Relaxed crystal structures

KDyP2O7·2H2O (P21/c), relaxed in r2SCAN:
{"group": "P2_1/c", "cell": {"a": 7.775, "b": 10.441, "c": 10.25, "beta": 93.15}, "sites": [["K", "4e", 0.2504, 0.2065, 0.3126], ["Dy", "4e", 0.2485, 0.6192, 0.1668], ["H", "4e", 0.0556, 0.2118, 0.025], ["H", "4e", 0.0796, 0.5817, 0.4016], ["H", "4e", 0.1597, 0.0843, -0.0065], ["H", "4e", 0.2672, 0.6183, 0.4492], ["P", "4e", 0.1105, 0.6096, 0.8375], ["P", "4e", 0.4698, 0.6501, 0.8787], ["O", "4e", -0.0024, -0.0087, 0.6828], ["O", "4e", 0.0996, 0.6686, 0.9734], ["O", "4e", 0.0854, 0.7087, 0.7295], ["O", "4e", 0.1255, 0.1413, 0.0625], ["O", "4e", 0.2021, 0.5576, 0.395], ["O", "4e", 0.3078, 0.5577, 0.8334], ["O", "4e", 0.3713, 0.077, 0.6574], ["O", "4e", 0.4585, 0.6716, 0.0246], ["O", "4e", 0.4445, 0.7271, 0.3]]}

KDySiO4 (Pnma), relaxed in r2SCAN:
{"group": "Pbnm", "cell": {"a": 5.38, "b": 11.36, "c": 6.595}, "sites": [["K", "4a", 0, 0, 0], ["Dy", "4c", 0.0176, 0.2854, 0.25], ["Si", "4c", 0.46, 0.1152, 0.25], ["O", "4c", 0.7559, 0.1364, 0.25], ["O", "4c", 0.1087, 0.4754, 0.25], ["O", "8d", 0.3208, 0.1828, 0.0582]]}

Dy3Al5O12 (Ia-3d), relaxed in r2SCAN:
{"group": "Ia-3d", "cell": {"a": 11.998}, "sites": [["Dy", "24c", 0.125, 0, 0.25], ["Al", "16a", 0, 0, 0], ["Al", "24d", 0.375, 0, 0.25], ["O", "96h", -0.0307, 0.0508, 0.1489]]}

Dy2Hf2O7 (Fd-3m), relaxed in r2SCAN:
{"group": "Fd-3m", "origin": 2, "cell": {"a": 10.442}, "sites": [["Dy", "16d", 0.5, 0.5, 0.5], ["Hf", "16c", 0, 0, 0], ["O", "48f", 0.3389, 0.125, 0.125], ["O", "8b", 0.375, 0.375, 0.375]]}

LiDyO2 (P21/c), relaxed in r2SCAN:
{"group": "P2_1/c", "cell": {"a": 6.206, "b": 6.086, "c": 6.313, "beta": 119.73}, "sites": [["Li", "4e", 0.2018, 0.6594, -0.0748], ["Dy", "4e", 0.2696, 0.1321, 0.026], ["O", "4e", 0.4834, 0.8216, 0.1436], ["O", "4e", 0.049, 0.1068, 0.2366]]}

Ba2DyTaO6 (I4/m), relaxed in r2SCAN:
{"group": "I4/m", "cell": {"a": 5.965, "c": 8.482}, "sites": [["Ba", "4d", 0, 0.5, 0.25], ["Dy", "2a", 0, 0, 0], ["Ta", "2b", 0, 0, 0.5], ["O", "4e", 0, 0, 0.2645], ["O", "8h", 0.239, 0.2904, 0]]}

Dy2O3 (Ia-3), relaxed in SCAN:
{"group": "Ia-3", "cell": {"a": 10.552}, "sites": [["Dy", "8b", 0.25, 0.25, 0.25], ["Dy", "24d", -0.0319, 0, 0.25], ["O", "48e", 0.3915, 0.1514, 0.3791]]}

DyAlO3 (Pnma), relaxed in SCAN:
{"group": "Pbnm", "cell": {"a": 5.153, "b": 5.298, "c": 7.369}, "sites": [["Dy", "4c", -0.0125, 0.0517, 0.25], ["Al", "4b", 0.5, 0, 0], ["O", "4c", 0.0864, 0.4776, 0.25], ["O", "8d", 0.7061, 0.2938, 0.0457]]}

Dy2ScAlO6 (P21/c), relaxed in r2SCAN:
{"group": "P2_1/n", "cell": {"a": 5.283, "b": 5.544, "c": 7.624, "beta": 90.29}, "sites": [["Dy", "4e", -0.0175, 0.0625, 0.2498], ["Al", "2b", 0.5, 0, 0], ["Sc", "2c", 0, 0.5, 0], ["O", "4e", 0.1086, 0.4614, 0.2617], ["O", "4e", 0.685, 0.2916, 0.0587], ["O", "4e", 0.2083, 0.1884, -0.0546]]}

LaDyAl2O6 (Pmn21), relaxed in SCAN:
{"group": "Pmn2_1", "cell": {"a": 7.475, "b": 5.318, "c": 5.279}, "sites": [["Dy", "2a", 0, 0.79, -0.006], ["La", "2a", 0, 0.2658, 0.5082], ["Al", "4b", 0.2498, 0.7465, 0.5059], ["O", "2a", 0, 0.2314, 0.0603], ["O", "2a", 0, 0.742, 0.4231], ["O", "4b", 0.218, 0.018, 0.739], ["O", "4b", 0.2085, 0.5358, 0.7929]]}

DyTm3O6 (Ia-3), relaxed in r2SCAN:
{"group": "Ia-3", "cell": {"a": 10.438}, "sites": [["Dy", "8b", 0.25, 0.25, 0.25], ["Tm", "24d", -0.0323, 0, 0.25], ["O", "48e", 0.3928, 0.1503, 0.3805]]}

Dy2MgHfO6 (P21/c), relaxed in r2SCAN:
{"group": "P2_1/n", "cell": {"a": 5.385, "b": 5.672, "c": 7.887, "beta": 88.98}, "sites": [["Dy", "4e", -0.0224, 0.0633, 0.2468], ["Hf", "2b", 0.5, 0, 0], ["Mg", "2c", 0, 0.5, 0], ["O", "4e", 0.1287, 0.4459, 0.2524], ["O", "4e", 0.6924, 0.3017, 0.0705], ["O", "4e", 0.192, 0.1941, -0.0631]]}

DyTm3O6 (Ibca), relaxed in r2SCAN:
{"group": "Ibca", "cell": {"a": 10.447, "b": 10.439, "c": 10.43}, "sites": [["Tm", "8b", 0.25, 0.25, 0.25], ["Dy", "8c", -0.0327, 0, 0.25], ["Tm", "8d", 0.25, -0.034, 0], ["Tm", "8e", 0, 0.25, -0.033], ["O", "16f", 0.3899, 0.154, 0.3808], ["O", "16f", 0.3784, 0.3895, 0.1509], ["O", "16f", 0.1525, 0.3796, 0.3924]]}

DyTm3O6 (R3), relaxed in r2SCAN:
{"group": "R3", "cell": {"a": 5.686, "c": 14.864}, "sites": [["Dy", "3a", 0, 0, 0.357], ["Tm", "3a", 0, 0, 0.1406], ["Tm", "3a", 0, 0, 0.6394], ["Tm", "3a", 0, 0, 0.8544], ["O", "9b", 0.2943, -0.0022, 0.246], ["O", "9b", 0.7054, -0.0083, 0.7468]]}
